Relaxed surfaces of Zr8C7 (Fm-3m)

Miller indices refer to the conventional cell with roughly a = 9.4 Å. A slab's termination, or an adsorbate's site, needn't be the most stable one. Unless it was free, the lattice is the bulk crystal's, which may come from another functional.

A (100) slab (21 C and 24 Zr atoms), relaxed in r2SCAN with the first 15 atoms held:
45
Lattice="6.6612 0 0 0 6.6612 0 0 0 26.8302" pbc="T T F"
C 0 0 12.21
C 3.331 0 12.21
Zr 1.627 1.627 12.21
Zr 5.035 1.627 12.21
C 0 3.331 12.21
Zr 1.627 5.035 12.21
Zr 5.035 5.035 12.21
Zr 0 0 14.51
Zr 3.331 0 14.565
C 1.665 1.665 14.565
C 4.996 1.665 14.565
Zr 0 3.331 14.565
Zr 3.331 3.331 14.62
C 1.665 4.996 14.565
C 4.996 4.996 14.565
C 3.331 0 7.463
C 0 3.331 7.463
Zr 1.719 1.719 7.607
Zr 4.943 1.719 7.607
C 3.331 3.331 7.584
Zr 1.719 4.943 7.607
Zr 4.943 4.943 7.607
C 1.666 1.666 9.823
C 4.995 1.666 9.823
C 1.666 4.995 9.823
C 4.995 4.995 9.823
Zr 0 0 9.914
Zr 3.331 0 9.89
Zr 0 3.331 9.89
Zr 3.331 3.331 9.871
Zr 1.704 1.704 16.9
Zr 4.958 1.704 16.9
C 3.331 3.331 16.935
Zr 1.704 4.958 16.9
Zr 4.958 4.958 16.9
C 3.331 0 16.952
C 0 3.331 16.952
Zr 3.331 0 19.157
Zr 0 3.331 19.157
Zr 3.331 3.331 19.221
C 1.653 1.653 19.25
C 5.009 1.653 19.25
C 1.653 5.009 19.25
C 5.009 5.009 19.25
Zr 0 0 19.372

A (310) slab (49 C and 56 Zr atoms), relaxed in r2SCAN with the first 45 atoms held:
105
Lattice="9.4204 0 0 0 14.8949 0 0 0 24.7337" pbc="T T F"
C 0 2.979 10.479
Zr 2.355 2.979 10.479
C 4.71 2.979 10.479
Zr 7.065 2.979 10.479
C 0 10.426 10.479
Zr 2.3 10.426 10.479
Zr 7.12 10.426 10.479
C 2.355 5.213 11.224
Zr 4.71 5.231 11.172
C 7.065 5.213 11.224
Zr 0 12.609 11.206
C 2.355 12.661 11.224
Zr 4.71 12.713 11.241
C 7.065 12.661 11.224
Zr 0 5.196 11.276
Zr 2.41 0 11.968
C 4.71 0 11.968
Zr 7.01 0 11.968
C 0 7.447 11.968
Zr 2.355 7.447 11.968
C 4.71 7.447 11.968
Zr 7.065 7.447 11.968
C 2.355 2.234 12.713
Zr 4.71 2.182 12.696
C 7.065 2.234 12.713
Zr 0 2.286 12.731
Zr 0 9.699 12.661
C 2.355 9.682 12.713
C 7.065 9.682 12.713
Zr 4.71 9.664 12.765
C 0 4.468 13.458
Zr 2.3 4.468 13.458
Zr 7.12 4.468 13.458
C 0 11.916 13.458
Zr 2.355 11.916 13.458
C 4.71 11.916 13.458
Zr 7.065 11.916 13.458
Zr 0 6.651 14.185
C 2.355 6.703 14.203
C 7.065 6.703 14.203
Zr 4.71 6.755 14.22
C 2.355 14.15 14.203
Zr 4.71 14.167 14.151
C 7.065 14.15 14.203
Zr 0 14.133 14.255
Zr 2.194 1.703 7.553
Zr 7.226 1.703 7.553
C 0 1.76 7.585
C 0 9.104 7.587
Zr 2.372 9.139 7.597
Zr 7.049 9.139 7.597
C 4.71 9.164 7.599
C 2.345 3.73 8.224
C 7.075 3.73 8.224
Zr 4.71 11.277 8.184
Zr 0 11.206 8.32
C 2.371 11.176 8.282
C 7.05 11.176 8.282
Zr 4.71 3.744 8.38
Zr 0 3.765 8.401
C 4.71 5.856 9.033
C 4.71 13.383 9.005
Zr 2.439 5.89 9.086
Zr 6.981 5.89 9.086
Zr 2.356 13.34 9.107
Zr 7.064 13.34 9.107
C 0 13.356 9.054
C 2.348 0.757 9.524
C 7.072 0.757 9.524
Zr 0 0.735 9.587
Zr 4.71 8.09 9.595
C 2.36 8.198 9.582
C 7.06 8.198 9.582
Zr 4.71 0.693 9.704
Zr 0 8.244 9.65
Zr 2.353 1.512 15.028
Zr 7.067 1.512 15.028
C 0 1.486 15.124
C 4.71 1.498 15.102
C 4.71 8.947 15.065
Zr 2.409 8.962 15.08
Zr 7.012 8.962 15.08
Zr 0 3.786 15.624
C 2.387 3.795 15.63
C 7.034 3.795 15.63
Zr 4.71 11.192 15.572
Zr 0 11.272 15.623
Zr 4.71 3.762 15.738
C 2.364 11.23 15.689
C 7.057 11.23 15.689
Zr 2.363 5.947 16.299
Zr 7.058 5.947 16.299
Zr 2.292 13.396 16.324
Zr 7.128 13.396 16.324
C 0 5.939 16.442
C 4.71 5.96 16.441
C 0 13.389 16.388
Zr 0 0.569 17.114
Zr 4.71 0.624 17.078
C 2.313 8.024 17.119
Zr 4.71 7.98 17.131
C 7.108 8.024 17.119
C 2.395 0.508 17.154
C 7.025 0.508 17.154
Zr 0 7.889 17.256

A (210) slab (35 C and 40 Zr atoms), relaxed in r2SCAN with the first 30 atoms held:
75
Lattice="9.4204 0 0 -4.7102 10.5323 0 0 0 24.5526" pbc="T T F"
Zr 4.71 7.397 10.635
Zr 2.41 2.106 10.684
C 4.71 2.106 10.684
Zr 7.01 2.106 10.684
Zr 0 7.348 10.733
C -2.355 7.373 10.684
C 2.355 7.373 10.684
C 2.355 4.213 11.737
Zr 4.71 4.164 11.713
C 7.065 4.213 11.737
Zr -2.355 9.479 11.737
C 0 9.479 11.737
Zr 2.355 9.479 11.737
C 4.71 9.479 11.737
Zr 0 4.262 11.762
Zr 4.71 1.078 12.742
Zr 0 1.029 12.84
C 2.355 1.053 12.791
C 7.065 1.053 12.791
Zr -2.3 6.319 12.791
C 0 6.319 12.791
Zr 2.3 6.319 12.791
C 0 3.16 13.844
Zr 2.355 3.16 13.844
C 4.71 3.16 13.844
Zr 7.065 3.16 13.844
C -2.355 8.426 13.844
Zr 0 8.377 13.819
C 2.355 8.426 13.844
Zr 4.71 8.475 13.868
C 0 1.205 7.649
C 4.71 1.151 7.644
Zr 0 6.396 7.642
Zr 4.71 6.427 7.609
C -2.318 6.518 7.585
C 2.318 6.518 7.585
Zr 2.342 1.171 7.656
Zr 7.078 1.171 7.656
C 2.335 3.056 8.629
Zr 4.71 3.092 8.647
C 7.086 3.056 8.629
Zr 0 3.154 8.559
C 4.71 8.331 8.625
Zr -2.412 8.345 8.686
Zr 2.412 8.345 8.686
C 2.346 0.01 9.507
C 7.074 0.01 9.507
C 0 5.287 9.479
C 4.71 5.269 9.475
Zr 4.71 10.436 9.493
Zr 4.71 0.049 9.598
Zr 2.359 5.241 9.568
Zr 7.061 5.241 9.568
Zr 0 5.312 14.91
C 0 0.021 15.004
Zr 2.289 0.021 15.01
Zr 7.132 0.021 15.01
Zr 4.71 5.267 15.011
C 2.364 5.249 15.059
C 7.056 5.249 15.059
Zr 4.71 2.132 15.818
Zr 0 2.163 15.822
Zr -2.36 7.441 15.822
Zr 2.36 7.441 15.822
C 0 7.415 15.948
C 4.71 7.464 15.92
C 2.356 2.207 15.966
C 7.065 2.207 15.966
C 4.71 4.025 16.87
Zr 2.51 4.072 16.908
Zr 6.911 4.072 16.908
Zr 4.71 9.321 16.915
C -2.31 9.361 16.909
C 2.31 9.361 16.909
Zr 0 9.201 17.044

A (310) slab (49 C and 56 Zr atoms), relaxed in r2SCAN with the first 45 atoms held:
105
Lattice="9.4204 0 0 0 14.8949 0 0 0 26.2232" pbc="T T F"
Zr 0 3.741 11.172
C 2.355 3.724 11.224
C 7.065 3.724 11.224
Zr 4.71 11.119 11.206
Zr 0 11.223 11.241
C 2.355 11.171 11.224
C 7.065 11.171 11.224
Zr 4.71 3.706 11.276
C 0 5.958 11.968
Zr 2.355 5.958 11.968
C 4.71 5.958 11.968
Zr 7.065 5.958 11.968
C 0 13.405 11.968
Zr 2.3 13.405 11.968
Zr 7.12 13.405 11.968
Zr 0 0.693 12.696
C 2.355 0.745 12.713
C 7.065 0.745 12.713
Zr 4.71 0.797 12.731
C 2.355 8.192 12.713
Zr 4.71 8.21 12.661
C 7.065 8.192 12.713
Zr 0 8.175 12.765
Zr 2.41 2.979 13.458
C 4.71 2.979 13.458
Zr 7.01 2.979 13.458
C 0 10.426 13.458
Zr 2.355 10.426 13.458
C 4.71 10.426 13.458
Zr 7.065 10.426 13.458
C 2.355 5.213 14.203
Zr 4.71 5.161 14.185
C 7.065 5.213 14.203
Zr 0 5.265 14.22
Zr 0 12.678 14.151
C 2.355 12.661 14.203
C 7.065 12.661 14.203
Zr 4.71 12.643 14.255
C 0 0 14.947
Zr 2.355 0 14.947
C 4.71 0 14.947
Zr 7.065 0 14.947
C 0 7.447 14.947
Zr 2.3 7.447 14.947
Zr 7.12 7.447 14.947
Zr 2.526 0.255 7.57
C 4.71 0.325 7.582
Zr 6.895 0.255 7.57
C 2.364 2.262 8.229
C 7.057 2.262 8.229
Zr 0 2.302 8.378
Zr 4.71 2.313 8.426
C 0 4.469 9.028
Zr 2.269 4.479 9.094
Zr 7.151 4.479 9.094
C 0 11.952 9.128
Zr 2.382 11.99 9.164
C 4.71 11.996 9.172
Zr 7.038 11.99 9.164
C 2.357 14.136 9.582
C 7.063 14.136 9.582
Zr 4.71 14.191 9.62
C 2.349 6.718 9.714
C 7.071 6.718 9.714
Zr 0 14.113 9.712
Zr 0 6.609 9.825
Zr 4.71 6.707 9.857
C 0 1.506 10.44
Zr 2.352 1.508 10.542
C 4.71 1.509 10.485
Zr 7.068 1.508 10.542
C 4.71 8.829 10.543
Zr 2.44 8.841 10.586
Zr 6.981 8.841 10.586
C 2.33 2.335 15.63
Zr 4.71 2.329 15.601
C 7.09 2.335 15.63
Zr 0 9.618 15.626
Zr 0 2.316 15.691
C 2.358 9.63 15.686
C 7.063 9.63 15.686
Zr 4.71 9.736 15.656
Zr 2.352 4.495 16.316
Zr 7.069 4.495 16.316
C 0 4.458 16.431
C 4.71 4.483 16.428
C 4.71 11.919 16.539
Zr 2.401 11.935 16.562
Zr 7.02 11.935 16.562
Zr 4.71 14.119 17.039
Zr 0 6.673 17.11
C 2.319 14.066 17.077
C 7.101 14.066 17.077
Zr 0 14.194 17.05
C 2.379 6.674 17.154
C 7.041 6.674 17.154
Zr 4.71 6.612 17.251
Zr 2.362 8.875 17.778
Zr 7.059 8.875 17.778
C 0 8.892 17.911
C 4.71 8.901 17.886
C 2.317 10.933 18.611
Zr 4.71 10.898 18.61
C 7.103 10.933 18.611
Zr 0 10.814 18.752

A (511) slab (42 C and 48 Zr atoms), relaxed in r2SCAN with the first 34 atoms held:
90
Lattice="6.6612 0 0 -3.3306 17.3063 0 0 0 25.8777" pbc="T T F"
Zr 3.331 5.769 11.115
Zr -1.704 14.459 11.126
Zr 1.704 14.459 11.126
Zr 0 5.754 11.168
C 1.665 7.371 11.569
C 4.996 7.371 11.569
C 0 16.024 11.569
C 3.331 16.024 11.569
Zr 1.627 0.283 12.011
Zr 5.035 0.283 12.011
Zr 0 8.974 12.022
Zr 3.331 8.989 11.969
C 0 1.923 12.475
C -1.665 10.576 12.475
C 1.665 10.576 12.475
Zr 1.627 3.563 12.939
Zr 5.035 3.563 12.939
Zr 3.331 12.179 12.928
Zr 0 12.164 12.981
C 0 5.128 13.382
C 3.331 5.128 13.382
C -1.665 13.781 13.382
C 1.665 13.781 13.382
Zr 1.627 6.693 13.824
Zr 5.035 6.693 13.824
Zr 0 15.383 13.835
Zr 3.331 15.398 13.782
C 0 8.333 14.288
C -1.665 16.986 14.288
C 1.665 16.986 14.288
Zr 0 1.282 14.741
Zr 3.331 1.267 14.794
Zr -1.627 9.972 14.752
Zr 1.627 9.972 14.752
Zr 5.067 1.978 7.549
Zr 3.322 10.623 7.584
C -0.147 3.386 7.968
C 3.519 3.35 8.045
C -1.794 11.961 8.011
C 1.785 11.967 8.011
Zr 0.006 13.433 8.256
Zr 1.78 4.648 8.394
Zr 4.997 4.868 8.549
Zr 3.332 13.53 8.558
C 3.281 6.43 8.814
C 1.626 15.024 8.876
C -1.626 15.065 8.868
Zr 1.673 7.999 9.418
Zr 4.951 8.036 9.426
Zr -0.008 16.583 9.401
Zr 3.38 16.642 9.372
C 5.023 0.988 9.518
C 3.318 9.625 9.65
C 1.687 0.869 9.833
C -0.004 9.497 9.769
Zr 3.327 2.524 10.099
Zr 0.037 2.545 10.201
Zr -1.669 11.168 10.165
Zr 1.656 11.162 10.165
C 1.677 4.143 10.556
C 4.997 4.183 10.681
C 3.335 12.843 10.674
C 1.649 2.868 15.202
C 0.001 11.522 15.178
C 4.99 2.9 15.296
C 3.339 11.545 15.272
Zr -0.015 4.529 15.624
Zr 3.362 4.506 15.64
Zr 1.641 13.096 15.65
Zr -1.633 13.093 15.656
C 5.007 6.175 16.042
C 1.679 6.049 16.32
C -0.001 14.734 16.301
Zr -0.022 7.723 16.437
Zr -1.641 16.428 16.464
Zr 1.635 16.447 16.47
Zr 3.366 7.711 16.671
C -0.028 0.603 17.044
C 3.333 0.639 16.958
C -1.667 9.259 16.981
C 1.732 9.285 16.95
Zr 1.677 2.174 17.311
Zr 4.895 2.221 17.382
Zr 0.01 10.806 17.372
Zr 3.336 10.961 17.385
C -1.495 12.41 17.811
C 1.539 12.415 17.801
C 3.183 3.723 17.889
Zr 1.805 5.161 18.273
Zr 0.016 13.768 18.269
